Relaxed point defects in NdTbCs2Te4 (Pmma)

Each is one defect in a periodic cell, named by the atoms that it adds and removes. Nearby atoms may have rearranged, and its site needn't be the most stable one. Unless it was free, the lattice is the bulk crystal's, which may come from another functional.

Te in place of one Cs atom (Cs15Nd8Tb8Te33, charge +1), relaxed in r2SCAN:
64
Lattice="0 9.2055 -7.9725 0 -9.2055 -7.9725 -17.853 0 0" pbc="T T T"
Te -1.782 -0.131 -13.32
Te -7.184 -0.007 -13.255
Cs -13.311 0.039 -13.157
Tb -0.012 -2.388 -11.993
Tb -0.104 2.052 -12.039
Tb -8.898 -2.291 -11.949
Tb -8.913 2.29 -11.948
Cs -4.529 -4.651 -10.678
Te -16.1 -4.606 -10.659
Te -10.619 -4.587 -10.684
Te -16.204 -0.1 -10.744
Te -10.563 0.004 -10.679
Te -16.166 4.349 -10.741
Te -10.642 4.569 -10.671
Cs -4.501 -0.041 -10.642
Cs -4.481 4.59 -10.644
Te -7.175 -6.92 -9.351
Te -1.772 -2.439 -9.375
Te -7.17 2.3 -9.354
Te -1.74 2.258 -9.37
Te -7.18 6.888 -9.362
Te -1.695 6.906 -9.414
Cs -13.294 -6.884 -9.284
Te -1.748 -6.9 -9.264
Te -7.156 -2.322 -9.33
Cs -13.303 -2.147 -9.301
Cs -13.297 6.938 -9.296
Te -14.382 3.243 -8.867
Nd -0.076 -0.149 -8.158
Nd -8.905 -4.616 -7.98
Nd -8.915 0 -7.983
Nd -8.945 4.59 -7.985
Nd -0.051 4.631 -7.977
Nd -17.813 9.162 -7.972
Nd -8.904 9.19 -7.976
Nd -17.781 -4.623 -7.891
Te -16.045 2.19 -6.853
Cs -4.538 2.292 -6.673
Cs -4.534 6.838 -6.693
Te -16.104 -6.976 -6.58
Te -10.621 -6.922 -6.6
Cs -4.507 -6.876 -6.594
Te -16.092 -2.282 -6.573
Te -10.633 -2.323 -6.599
Cs -4.477 -2.314 -6.604
Te -10.643 2.296 -6.621
Te -16.116 6.852 -6.622
Te -10.637 6.915 -6.58
Cs -13.27 0.006 -5.376
Cs -13.293 -4.667 -5.286
Te -7.198 -4.605 -5.261
Te -7.21 -0.015 -5.26
Te -1.619 0.169 -5.33
Te -1.713 4.531 -5.298
Cs -13.319 4.593 -5.325
Te -7.215 4.591 -5.279
Te -1.541 -4.578 -5.135
Tb -0.034 -2.046 -4.068
Tb -8.927 -2.326 -3.98
Tb -8.926 2.303 -4.005
Tb -0.069 2.401 -3.759
Te -10.614 -0.002 -2.711
Cs -4.487 -0.003 -2.676
Te -16.109 0.082 -2.749

Te in place of one Cs atom (Cs15Nd8Tb8Te33, charge -1), loosely relaxed in r2SCAN:
64
Lattice="0 9.2055 -7.9725 0 -9.2055 -7.9725 -17.853 0 0" pbc="T T T"
Te -7.164 -0.102 -13.277
Te -1.769 -0.021 -13.256
Cs -13.396 0.132 -13.01
Tb -8.829 2.134 -11.976
Tb -8.919 -2.35 -11.92
Tb -0.027 -2.294 -11.942
Tb -0.058 2.29 -11.941
Te -16.127 -4.604 -10.726
Te -10.677 -4.63 -10.696
Te -10.528 -0.052 -10.65
Te -16.313 4.603 -10.687
Cs -4.472 4.607 -10.657
Cs -4.466 -4.66 -10.595
Cs -4.469 -0.072 -10.634
Te -16.247 0.007 -10.647
Te -10.438 4.443 -10.643
Te -12.97 3.502 -9.868
Te -7.22 6.853 -9.354
Cs -13.41 -6.905 -9.3
Te -7.209 -6.94 -9.307
Te -1.752 -6.918 -9.339
Te -7.176 -2.381 -9.312
Te -1.782 -2.351 -9.329
Cs -13.404 -2.165 -9.345
Te -7.124 2.263 -9.324
Te -1.825 2.294 -9.337
Te -1.774 6.911 -9.34
Cs -13.424 7.051 -9.238
Nd -17.844 -4.621 -7.991
Nd -8.965 -4.645 -7.968
Nd -8.88 -0.025 -7.972
Nd -0.068 -0.002 -7.968
Nd -0.025 4.594 -7.97
Nd -8.946 9.153 -7.974
Nd -0.01 9.193 -7.966
Nd -8.889 4.546 -7.859
Cs -4.467 6.833 -6.688
Te -10.643 -6.959 -6.577
Te -16.136 -6.919 -6.588
Cs -4.487 -6.892 -6.622
Cs -4.488 -2.356 -6.614
Te -16.158 -2.295 -6.604
Te -10.647 -2.318 -6.595
Te -10.544 2.23 -6.558
Te -16.208 2.272 -6.619
Cs -4.464 2.272 -6.612
Te -16.133 6.922 -6.558
Te -10.648 6.885 -6.558
Cs -13.39 4.477 -5.588
Cs -13.406 0.083 -5.448
Cs -13.406 -4.584 -5.315
Te -1.758 -4.617 -5.301
Te -1.755 4.601 -5.251
Te -7.261 -4.632 -5.24
Te -7.18 -0.036 -5.226
Te -1.791 -0.018 -5.246
Te -7.173 4.564 -5.206
Tb -8.909 -2.251 -4.019
Tb -0.051 -2.315 -3.991
Tb -8.92 2.279 -3.959
Tb -0.03 2.296 -4.014
Te -16.178 0.009 -2.738
Te -10.639 -0.026 -2.723
Cs -4.484 -0.022 -2.603

Te in place of one Cs atom (Cs15Nd8Tb8Te33, charge -3), relaxed in r2SCAN:
64
Lattice="0 9.2055 -7.9725 0 -9.2055 -7.9725 -17.853 0 0" pbc="T T T"
Nd -8.815 -0.022 -15.921
Nd -0.112 -0.021 -15.92
Te -13.389 -0.361 -13.565
Te -7.05 -0.003 -13.233
Te -1.878 -0.004 -13.23
Tb -8.793 -2.322 -11.953
Tb -0.133 -2.322 -11.952
Tb -8.798 2.298 -11.942
Tb -0.128 2.299 -11.941
Te -16.16 -4.625 -10.673
Te -10.618 -4.624 -10.673
Te -16.348 0.003 -10.737
Te -10.429 0.003 -10.738
Te -16.172 4.592 -10.679
Te -10.605 4.59 -10.68
Cs -4.457 -4.572 -10.611
Cs -4.456 -0.024 -10.571
Cs -4.457 4.577 -10.645
Cs -13.393 -2.099 -9.798
Cs -13.392 2.09 -9.683
Te -7.146 -6.884 -9.387
Te -1.783 -6.883 -9.388
Te -7.13 6.887 -9.417
Te -1.795 6.887 -9.418
Te -7.121 -2.311 -9.28
Te -1.807 -2.311 -9.28
Te -7.101 2.303 -9.287
Te -1.828 2.303 -9.288
Cs -13.392 7.014 -8.913
Cs -13.393 -7.199 -8.834
Nd -8.918 -4.622 -7.964
Nd -0.01 -4.621 -7.962
Nd -17.845 0.002 -7.994
Nd -8.935 0.001 -7.995
Nd -8.89 4.617 -7.967
Nd -0.036 4.616 -7.966
Cs -4.459 -6.834 -6.671
Cs -4.46 6.829 -6.683
Te -16.076 -2.321 -6.634
Te -10.701 -2.321 -6.634
Cs -4.46 -2.248 -6.584
Cs -4.459 2.245 -6.588
Te -16.097 2.324 -6.628
Te -10.68 2.324 -6.63
Te -16.34 -6.936 -6.535
Te -10.436 -6.938 -6.536
Te -16.388 6.923 -6.544
Te -10.39 6.923 -6.545
Cs -13.393 -4.936 -5.342
Te -7.163 -4.542 -5.262
Te -1.767 -4.542 -5.26
Cs -13.393 0.015 -5.269
Te -7.236 -0.002 -5.26
Te -1.693 -0.002 -5.259
Cs -13.392 4.967 -5.34
Te -7.151 4.528 -5.246
Te -1.78 4.529 -5.243
Tb -17.83 -2.303 -3.998
Tb -8.949 -2.303 -3.998
Tb -17.832 2.296 -3.984
Tb -8.948 2.296 -3.984
Te -16.163 -0.013 -2.67
Te -10.616 -0.013 -2.67
Cs -4.459 0.026 -2.694

Te in place of one Cs atom (Cs15Nd8Tb8Te33, charge -2, atomic moments summing to 0.6 μB), loosely relaxed in r2SCAN:
64
Lattice="0 9.2055 -7.9725 0 -9.2055 -7.9725 -17.853 0 0" pbc="T T T"
Nd -8.849 -0.008 -15.914
Nd -0.075 -0.009 -15.913
Te -13.395 -0.501 -13.625
Te -7.087 -0.003 -13.222
Te -1.829 0.002 -13.223
Tb -8.829 -2.316 -11.945
Tb -0.095 -2.316 -11.948
Tb -8.838 2.3 -11.944
Tb -0.087 2.304 -11.943
Te -16.155 -4.627 -10.675
Te -10.629 -4.628 -10.677
Te -16.309 0.014 -10.713
Te -10.479 0.01 -10.714
Te -16.175 4.601 -10.679
Te -10.609 4.597 -10.678
Cs -4.468 -4.568 -10.611
Cs -4.473 -0.027 -10.572
Cs -4.47 4.588 -10.644
Cs -13.39 -2.144 -9.716
Cs -13.388 2.147 -9.576
Te -7.155 -6.884 -9.371
Te -1.759 -6.885 -9.371
Te -7.138 6.907 -9.393
Te -1.778 6.908 -9.395
Te -7.138 -2.306 -9.286
Te -1.775 -2.306 -9.287
Te -7.111 2.287 -9.306
Te -1.804 2.289 -9.303
Cs -13.389 6.935 -9.016
Cs -13.391 -7.132 -8.941
Nd -17.847 -4.613 -7.96
Nd -8.931 -4.613 -7.961
Nd -17.843 0.003 -7.986
Nd -8.935 0.002 -7.987
Nd -8.87 4.597 -7.974
Nd -0.052 4.602 -7.974
Cs -4.468 -6.849 -6.655
Cs -4.465 6.862 -6.661
Te -16.08 -2.307 -6.628
Te -10.707 -2.308 -6.627
Cs -4.469 -2.261 -6.579
Te -16.109 2.325 -6.624
Te -10.677 2.323 -6.622
Cs -4.465 2.253 -6.59
Te -16.361 6.881 -6.573
Te -10.422 6.879 -6.573
Te -16.28 -6.921 -6.544
Te -10.507 -6.922 -6.545
Cs -13.39 4.88 -5.371
Cs -13.387 -4.835 -5.33
Te -7.173 -4.555 -5.264
Te -1.746 -4.552 -5.265
Cs -13.388 0.031 -5.283
Te -7.226 -0.001 -5.261
Te -1.689 0.003 -5.262
Te -7.148 4.545 -5.242
Te -1.768 4.546 -5.246
Tb -17.833 -2.297 -3.998
Tb -8.945 -2.299 -3.997
Tb -17.834 2.298 -3.981
Tb -8.942 2.295 -3.98
Te -16.169 -0.013 -2.675
Te -10.617 -0.014 -2.675
Cs -4.468 0.034 -2.685

Te in place of one Nd atom (Cs16Nd7Tb8Te33, charge -1), relaxed in r2SCAN:
64
Lattice="0 9.2055 -7.9725 0 -9.2055 -7.9725 -17.853 0 0" pbc="T T T"
Te -0.004 -0.002 -15.941
Te -1.575 -0.057 -13.333
Cs -13.463 -0.028 -13.328
Te -7.212 0 -13.244
Tb -17.724 -2.361 -12.002
Tb -8.946 -2.292 -11.967
Tb -17.847 2.288 -11.969
Tb -8.925 2.304 -11.956
Cs -4.556 -4.32 -10.822
Te -16.114 0.014 -10.667
Te -10.65 0.012 -10.686
Cs -4.424 0.072 -10.714
Te -16.118 4.588 -10.728
Te -10.665 4.607 -10.703
Te -16.152 -4.66 -10.591
Te -10.598 -4.609 -10.639
Cs -4.418 4.669 -10.574
Te -2.039 -6.48 -9.607
Te -7.167 -6.895 -9.353
Te -7.202 -2.264 -9.351
Te -1.733 -2.203 -9.422
Te -7.181 2.313 -9.35
Cs -13.426 -6.938 -9.261
Cs -13.413 -2.309 -9.324
Cs -13.408 2.314 -9.261
Te -1.7 2.33 -9.346
Te -7.192 6.909 -9.35
Te -1.598 6.956 -9.272
Cs -13.478 6.92 -9.246
Nd -8.893 -4.603 -7.954
Nd -0.155 -4.601 -8.045
Nd -17.851 -0.001 -7.976
Nd -8.924 0 -7.974
Nd -8.956 4.604 -7.995
Nd -17.695 4.599 -7.904
Te -16.256 -6.955 -6.673
Cs -4.37 -6.921 -6.702
Cs -4.441 -2.315 -6.688
Cs -4.423 6.936 -6.685
Te -10.655 -6.907 -6.595
Te -16.153 -2.331 -6.601
Te -10.666 -2.311 -6.595
Te -10.643 2.265 -6.594
Cs -4.434 2.309 -6.624
Te -10.682 6.893 -6.592
Te -16.118 2.202 -6.525
Te -15.81 6.478 -6.34
Cs -13.433 -4.671 -5.37
Te -1.697 4.661 -5.357
Te -7.202 -0.011 -5.259
Te -1.733 -0.014 -5.282
Te -7.254 4.609 -5.31
Te -7.186 -4.609 -5.244
Te -1.728 -4.588 -5.22
Cs -13.424 -0.073 -5.229
Cs -13.289 4.32 -5.121
Tb -8.924 -2.305 -3.988
Tb -0.002 -2.287 -3.976
Tb -8.904 2.293 -3.977
Tb -0.125 2.359 -3.944
Te -10.637 -0.001 -2.703
Cs -4.385 0.028 -2.616
Te -16.276 0.056 -2.612
Nd -8.926 0 0

Te in place of one Tb atom (Cs16Nd8Tb7Te33, charge -1), relaxed in r2SCAN:
64
Lattice="0 9.2055 -7.9725 0 -9.2055 -7.9725 -17.853 0 0" pbc="T T T"
Te -1.784 -0.257 -13.387
Te -7.208 0 -13.239
Cs -13.446 0.056 -13.232
Tb -8.937 -2.282 -11.961
Tb -8.923 2.303 -11.953
Tb -17.746 -2.325 -11.885
Te -1.549 2.3 -11.948
Te -16.108 -4.663 -10.73
Te -10.618 -4.599 -10.692
Te -10.64 0.007 -10.676
Te -10.643 4.596 -10.676
Cs -4.429 -4.587 -10.635
Te -16.089 -0.163 -10.59
Cs -4.447 -0.007 -10.639
Cs -4.445 4.606 -10.638
Te -16.095 4.76 -10.59
Cs -13.329 -6.907 -9.377
Te -7.172 -6.904 -9.361
Te -1.724 -6.907 -9.359
Te -7.201 -2.297 -9.364
Cs -13.493 2.3 -9.363
Te -7.198 6.897 -9.361
Cs -13.365 -2.4 -9.261
Te -1.708 -2.333 -9.335
Te -7.184 2.302 -9.333
Te -1.706 6.935 -9.331
Cs -13.368 6.995 -9.266
Te -1.833 2.296 -9.01
Nd -8.918 -9.199 -7.973
Nd -17.739 -9.14 -8.014
Nd -17.742 -4.67 -8.012
Nd -8.918 -4.611 -7.973
Nd -17.749 -0.08 -7.985
Nd -8.943 -0.002 -7.976
Nd -8.942 4.603 -7.973
Nd -17.752 4.677 -7.984
Te -16.03 -6.906 -6.764
Cs -4.521 -2.183 -6.714
Cs -4.521 6.792 -6.708
Te -10.651 -6.906 -6.593
Cs -4.453 -6.904 -6.646
Te -16.075 -2.341 -6.564
Te -10.66 -2.323 -6.592
Te -16.094 2.301 -6.594
Te -10.672 2.3 -6.604
Te -16.077 6.939 -6.567
Te -10.659 6.923 -6.591
Cs -4.529 2.303 -6.486
Te -1.792 -4.339 -5.423
Cs -13.444 -4.662 -5.259
Te -7.2 -4.6 -5.266
Cs -13.375 -0.014 -5.336
Te -7.241 -0.006 -5.255
Te -1.691 -0.019 -5.277
Cs -13.376 4.614 -5.336
Te -1.695 4.624 -5.274
Te -7.238 4.611 -5.248
Tb -8.935 -2.32 -3.988
Tb -8.933 2.301 -3.988
Tb -0.022 2.301 -4.043
Tb -17.751 -2.284 -3.916
Te -16.111 0.055 -2.758
Te -10.617 -0.004 -2.714
Cs -4.429 -0.02 -2.663

Te in place of one Tb atom (Cs16Nd8Tb7Te33, charge -3), relaxed in r2SCAN:
64
Lattice="0 9.2055 -7.9725 0 -9.2055 -7.9725 -17.853 0 0" pbc="T T T"
Te -1.754 -0.329 -13.482
Te -7.21 -0.021 -13.257
Cs -13.471 0.106 -13.277
Tb -17.757 -2.276 -11.957
Tb -8.955 -2.277 -11.954
Tb -8.906 2.285 -11.951
Te -1.477 1.645 -11.042
Te -16.113 -4.649 -10.75
Cs -4.266 4.545 -10.753
Te -10.608 -4.623 -10.692
Te -10.644 0.001 -10.669
Te -10.653 4.57 -10.68
Cs -4.375 -4.574 -10.62
Te -15.873 -0.291 -10.61
Cs -4.495 -0.105 -10.641
Te -16.031 4.826 -10.631
Cs -13.42 -6.911 -9.45
Te -7.15 -6.926 -9.354
Te -1.736 -6.888 -9.398
Te -1.736 -2.323 -9.423
Cs -13.554 2.311 -9.416
Te -7.186 6.867 -9.368
Te -1.673 6.977 -9.425
Te -7.235 -2.324 -9.341
Te -7.18 2.292 -9.309
Cs -13.424 7.042 -9.288
Cs -13.404 -2.516 -9.223
Te -2.124 2.701 -8.486
Nd -0.141 0.204 -8.357
Nd -17.756 -9.101 -8.01
Nd -8.908 -4.638 -7.961
Nd -8.951 -0.012 -7.969
Nd -8.939 4.593 -7.98
Nd -17.705 4.768 -8.034
Nd -17.811 -4.575 -7.946
Te -15.978 -6.86 -6.831
Cs -4.365 6.68 -6.789
Te -16.149 -2.186 -6.71
Cs -4.397 -2.145 -6.744
Te -16.099 2.333 -6.701
Te -10.639 -6.916 -6.6
Te -10.65 -2.341 -6.584
Te -10.671 2.297 -6.6
Te -10.657 6.917 -6.6
Te -16.01 6.996 -6.6
Cs -4.193 -6.932 -6.491
Cs -4.618 2.268 -6.134
Te -1.785 -4.309 -5.474
Cs -13.478 -0.007 -5.405
Cs -13.552 -4.574 -5.328
Te -7.192 -4.629 -5.268
Te -1.672 0.042 -5.34
Cs -13.452 4.627 -5.347
Te -7.282 -0.064 -5.234
Te -7.277 4.635 -5.234
Te -1.652 4.635 -5.217
Tb -17.818 -2.3 -4.091
Tb -17.838 2.31 -4.073
Tb -8.939 -2.366 -3.979
Tb -8.936 2.286 -3.977
Te -16.106 0.049 -2.81
Cs -4.344 -0.052 -2.673
Te -10.612 -0.019 -2.724
Nd -8.901 -0.012 -0.012

Te in place of one Tb atom (Cs16Nd8Tb7Te33, charge -2, atomic moments summing to 0.6 μB), loosely relaxed in r2SCAN:
64
Lattice="0 9.2055 -7.9725 0 -9.2055 -7.9725 -17.853 0 0" pbc="T T T"
Te -1.807 -0.31 -13.499
Te -7.204 -0.005 -13.245
Cs -13.486 0.074 -13.244
Tb -17.79 -2.284 -11.951
Tb -8.94 -2.271 -11.958
Tb -8.91 2.302 -11.961
Te -1.561 2.205 -11.565
Te -16.125 -4.629 -10.748
Te -10.612 -4.599 -10.69
Te -10.64 0.016 -10.676
Cs -4.404 -0.019 -10.66
Te -10.647 4.583 -10.678
Cs -4.375 4.599 -10.675
Cs -4.391 -4.566 -10.629
Te -16.053 -0.172 -10.591
Te -16.06 4.775 -10.591
Cs -13.385 -6.905 -9.427
Te -7.162 -6.907 -9.356
Te -1.736 -6.898 -9.393
Te -7.207 -2.294 -9.36
Te -1.705 -2.292 -9.387
Cs -13.525 2.302 -9.376
Te -7.204 6.89 -9.363
Te -1.701 6.905 -9.384
Cs -13.397 -2.418 -9.269
Te -7.184 2.302 -9.328
Cs -13.4 7.016 -9.275
Te -1.925 2.329 -8.762
Nd -8.908 -9.199 -7.972
Nd -17.775 -9.145 -8
Nd -17.788 -4.648 -7.983
Nd -8.908 -4.614 -7.971
Nd -17.755 -0.063 -8.01
Nd -8.941 -0.002 -7.976
Nd -8.942 4.602 -7.976
Nd -17.744 4.685 -8.003
Te -16.005 -6.897 -6.81
Cs -4.447 -2.155 -6.736
Cs -4.459 6.743 -6.746
Te -10.646 -6.905 -6.602
Cs -4.321 -6.903 -6.576
Te -16.057 -2.326 -6.595
Te -10.656 -2.326 -6.594
Te -16.064 2.305 -6.614
Te -10.668 2.3 -6.6
Te -16.054 6.943 -6.589
Te -10.656 6.927 -6.595
Cs -4.576 2.3 -6.365
Te -1.796 -4.308 -5.498
Cs -13.49 -4.666 -5.276
Te -7.195 -4.602 -5.272
Cs -13.412 -0.021 -5.34
Te -1.684 0.01 -5.273
Cs -13.413 4.626 -5.337
Te -1.685 4.603 -5.271
Te -7.258 -0.025 -5.245
Te -7.259 4.625 -5.24
Tb -17.797 -2.32 -3.986
Tb -8.938 -2.336 -3.986
Tb -17.846 2.306 -4.041
Tb -8.933 2.299 -3.979
Te -16.121 0.032 -2.785
Te -10.61 -0.006 -2.712
Cs -4.39 -0.037 -2.654

Cs in place of one Te atom (Cs17Nd8Tb8Te31, charge +1, atomic moments summing to 0.9 μB), loosely relaxed in r2SCAN:
64
Lattice="0 9.2055 -7.9725 0 -9.2055 -7.9725 -17.853 0 0" pbc="T T T"
Nd -17.8 0 -15.942
Nd -8.916 0 -15.943
Cs -13.263 0 -13.462
Te -7.231 -0.001 -13.232
Te -1.523 0 -13.131
Tb -0.273 -2.743 -12.248
Tb -0.271 2.743 -12.248
Tb -8.918 -2.313 -11.976
Tb -8.919 2.312 -11.976
Te -10.588 -4.631 -10.688
Te -16.106 -4.501 -10.744
Te -10.69 0 -10.674
Cs -4.434 0 -10.679
Te -16.106 4.502 -10.744
Te -10.588 4.631 -10.688
Cs -4.42 -4.601 -10.596
Cs -4.419 4.599 -10.595
Cs -16.189 -0.004 -10.494
Te -1.566 -2.182 -9.464
Te -1.562 2.18 -9.465
Te -7.19 -2.28 -9.384
Te -7.191 2.279 -9.385
Cs -13.388 -6.884 -9.314
Te -7.178 -6.889 -9.314
Te -1.707 -6.887 -9.286
Cs -13.388 6.884 -9.313
Te -7.178 6.886 -9.312
Te -1.706 6.886 -9.286
Cs -13.189 -2.483 -9.184
Cs -13.19 2.481 -9.184
Nd -8.876 -4.585 -7.96
Nd -17.799 -4.542 -8.041
Nd -8.907 -0.001 -7.962
Nd -17.798 4.541 -8.041
Nd -8.878 4.583 -7.96
Nd -0.349 -0.001 -7.438
Cs -4.552 -2.199 -6.719
Cs -4.553 2.197 -6.719
Te -10.639 -6.869 -6.615
Cs -4.439 -6.923 -6.609
Te -10.605 -2.298 -6.551
Te -16.108 -2.191 -6.647
Te -16.108 2.19 -6.647
Te -10.607 2.296 -6.552
Te -10.638 6.868 -6.615
Cs -4.44 6.922 -6.609
Te -16.097 -6.88 -6.542
Te -16.097 6.88 -6.541
Te -1.86 -4.322 -5.411
Te -1.86 4.321 -5.412
Cs -13.37 -4.544 -5.331
Cs -13.345 0 -5.285
Cs -13.37 4.543 -5.331
Te -7.187 -4.602 -5.247
Te -7.205 -0.001 -5.236
Te -7.187 4.599 -5.247
Te -1.894 0 -4.907
Tb -8.882 -2.29 -3.954
Tb -8.883 2.288 -3.955
Tb -17.812 -2.271 -3.897
Tb -17.812 2.271 -3.897
Te -16.065 0 -2.678
Te -10.619 -0.001 -2.691
Cs -4.529 -0.001 -2.455

Cs in place of one Te atom (Cs17Nd8Tb8Te31, charge +3), relaxed in r2SCAN:
64
Lattice="0 9.2055 -7.9725 0 -9.2055 -7.9725 -17.853 0 0" pbc="T T T"
Nd -17.815 -0.001 -15.895
Nd -8.908 -0.001 -15.941
Cs -13.167 0 -13.474
Te -7.226 -0.001 -13.229
Te -1.53 0 -13.106
Tb -0.323 -2.735 -12.243
Tb -0.322 2.735 -12.243
Tb -8.924 -2.309 -11.972
Tb -8.924 2.307 -11.972
Te -16.14 -4.508 -10.76
Te -16.14 4.508 -10.76
Te -10.598 -4.623 -10.681
Cs -16.074 -0.002 -10.658
Te -10.716 -0.001 -10.679
Cs -4.53 0 -10.667
Te -10.597 4.621 -10.679
Cs -4.503 -4.601 -10.591
Cs -4.504 4.599 -10.592
Te -1.546 -2.168 -9.458
Te -1.547 2.168 -9.459
Te -7.198 -2.28 -9.379
Te -7.198 2.278 -9.379
Cs -13.288 -6.885 -9.31
Te -7.172 -6.888 -9.313
Te -1.664 -6.883 -9.295
Cs -13.288 6.884 -9.309
Te -7.172 6.886 -9.314
Te -1.665 6.882 -9.296
Cs -13.114 -2.467 -9.188
Cs -13.115 2.465 -9.188
Nd -17.795 -4.521 -8.054
Nd -17.795 4.521 -8.054
Nd -8.882 -4.586 -7.959
Nd -8.922 -0.001 -7.966
Nd -8.882 4.584 -7.958
Nd -0.327 0 -7.478
Cs -4.64 -2.218 -6.714
Cs -4.64 2.216 -6.714
Te -10.641 -6.873 -6.613
Cs -4.534 -6.921 -6.613
Te -10.614 -2.298 -6.553
Te -16.128 -2.188 -6.643
Te -16.128 2.188 -6.643
Te -10.615 2.296 -6.553
Te -10.641 6.871 -6.613
Cs -4.534 6.92 -6.613
Te -16.129 -6.869 -6.489
Te -16.129 6.867 -6.489
Te -1.835 -4.301 -5.424
Te -1.835 4.301 -5.423
Cs -13.288 -4.55 -5.314
Cs -13.279 -0.001 -5.267
Cs -13.287 4.548 -5.314
Te -7.186 -4.605 -5.245
Te -7.211 -0.002 -5.239
Te -7.187 4.603 -5.245
Te -1.845 0 -4.948
Tb -8.886 -2.295 -3.953
Tb -8.885 2.293 -3.953
Tb -17.793 -2.255 -3.874
Tb -17.794 2.255 -3.874
Te -10.615 -0.001 -2.687
Te -16.083 0 -2.646
Cs -4.57 -0.001 -2.499

Cs in place of one Te atom (Cs17Nd8Tb8Te31, charge +2, atomic moments summing to 0.4 μB), relaxed in r2SCAN:
64
Lattice="0 9.2055 -7.9725 0 -9.2055 -7.9725 -17.853 0 0" pbc="T T T"
Nd -17.801 0 -15.904
Nd -8.909 -0.001 -15.941
Cs -13.193 -0.001 -13.48
Te -7.224 -0.001 -13.228
Te -1.523 0 -13.104
Tb -0.304 -2.748 -12.237
Tb -0.303 2.747 -12.238
Tb -8.922 -2.312 -11.973
Tb -8.922 2.311 -11.973
Te -16.111 -4.506 -10.752
Te -16.111 4.506 -10.751
Te -10.6 -4.621 -10.677
Te -10.708 -0.001 -10.679
Cs -4.49 -0.001 -10.67
Te -10.601 4.62 -10.677
Cs -4.464 -4.598 -10.589
Cs -16.144 -0.001 -10.622
Cs -4.464 4.597 -10.589
Te -1.545 -2.169 -9.456
Te -1.545 2.168 -9.456
Te -7.196 -2.28 -9.378
Te -7.196 2.278 -9.378
Cs -13.337 -6.88 -9.308
Te -7.172 -6.889 -9.316
Te -1.684 -6.891 -9.3
Cs -13.336 6.879 -9.307
Te -7.172 6.888 -9.316
Te -1.684 6.89 -9.301
Cs -13.137 -2.474 -9.186
Cs -13.138 2.472 -9.186
Nd -8.882 -4.589 -7.956
Nd -17.801 -4.539 -8.048
Nd -8.921 -0.001 -7.962
Nd -17.8 4.539 -8.05
Nd -8.882 4.588 -7.956
Nd -0.316 -0.001 -7.457
Te -16.118 -2.197 -6.654
Cs -4.6 -2.208 -6.715
Te -16.119 2.196 -6.653
Cs -4.6 2.206 -6.715
Te -10.648 -6.877 -6.61
Cs -4.488 -6.924 -6.617
Te -10.619 -2.299 -6.555
Te -10.619 2.298 -6.556
Te -10.648 6.876 -6.611
Cs -4.488 6.923 -6.618
Te -16.119 -6.871 -6.509
Te -16.12 6.869 -6.508
Te -1.853 -4.313 -5.419
Te -1.853 4.312 -5.42
Cs -13.323 -4.548 -5.319
Cs -13.314 -0.001 -5.269
Cs -13.323 4.547 -5.319
Te -7.18 -4.604 -5.245
Te -7.21 -0.002 -5.235
Te -7.18 4.602 -5.245
Te -1.865 0 -4.933
Tb -8.889 -2.297 -3.954
Tb -8.889 2.296 -3.954
Tb -17.806 -2.269 -3.895
Tb -17.806 2.268 -3.894
Te -16.083 -0.001 -2.656
Te -10.618 0 -2.686
Cs -4.545 -0.001 -2.486

Cs in place of one Nd atom (Cs17Nd7Tb8Te32, charge -2), relaxed in r2SCAN:
64
Lattice="0 9.2055 -7.9725 0 -9.2055 -7.9725 -17.853 0 0" pbc="T T T"
Cs -13.468 -0.001 -13.291
Te -7.211 0 -13.229
Te -1.822 -0.001 -12.901
Tb -8.94 -2.297 -11.963
Tb -8.94 2.297 -11.963
Tb -17.845 -2.302 -11.941
Tb -17.846 2.298 -11.943
Te -16.141 -4.648 -10.65
Te -10.626 -4.622 -10.67
Cs -4.483 -4.437 -10.724
Te -10.652 0 -10.676
Cs -4.483 4.437 -10.723
Te -16.141 4.648 -10.65
Te -10.626 4.622 -10.671
Te -16.118 -0.001 -10.648
Cs -4.487 0 -10.468
Te -1.883 -6.645 -9.556
Te -1.883 6.644 -9.555
Te -7.17 -6.906 -9.358
Te -7.17 6.907 -9.357
Cs -13.498 -6.957 -9.258
Cs -13.433 -2.343 -9.33
Te -7.221 -2.308 -9.336
Te -1.72 -2.301 -9.289
Cs -13.433 2.342 -9.331
Te -7.221 2.308 -9.337
Te -1.719 2.301 -9.291
Cs -13.498 6.957 -9.258
Nd -8.924 -4.63 -7.971
Nd 0.001 -4.645 -7.97
Nd -8.925 0 -7.972
Nd 0.001 0 -7.971
Nd -17.85 4.644 -7.971
Nd -8.925 4.629 -7.971
Cs -4.351 -6.957 -6.685
Te -16.129 -2.301 -6.657
Te -16.128 2.3 -6.657
Cs -4.35 6.956 -6.685
Te -10.682 -6.907 -6.592
Te -10.632 -2.307 -6.611
Cs -4.416 -2.344 -6.613
Te -10.633 2.307 -6.612
Cs -4.416 2.344 -6.614
Te -10.682 6.907 -6.592
Te -15.965 -6.646 -6.39
Te -15.965 6.645 -6.39
Cs -13.36 0 -5.482
Te -7.218 -4.622 -5.274
Te -1.712 -4.649 -5.293
Te -7.193 0 -5.269
Te -1.734 0 -5.296
Te -7.218 4.622 -5.274
Te -1.712 4.648 -5.294
Cs -13.366 -4.436 -5.226
Cs -13.368 4.435 -5.226
Tb -8.909 -2.296 -3.987
Tb -0.003 -2.302 -4.004
Tb -8.909 2.296 -3.988
Tb -0.005 2.302 -4.006
Te -16.029 0 -3.045
Te -10.637 0 -2.718
Cs -4.382 0 -2.656
Cs -17.85 -0.001 0.001
Nd -8.925 0.001 -0.001
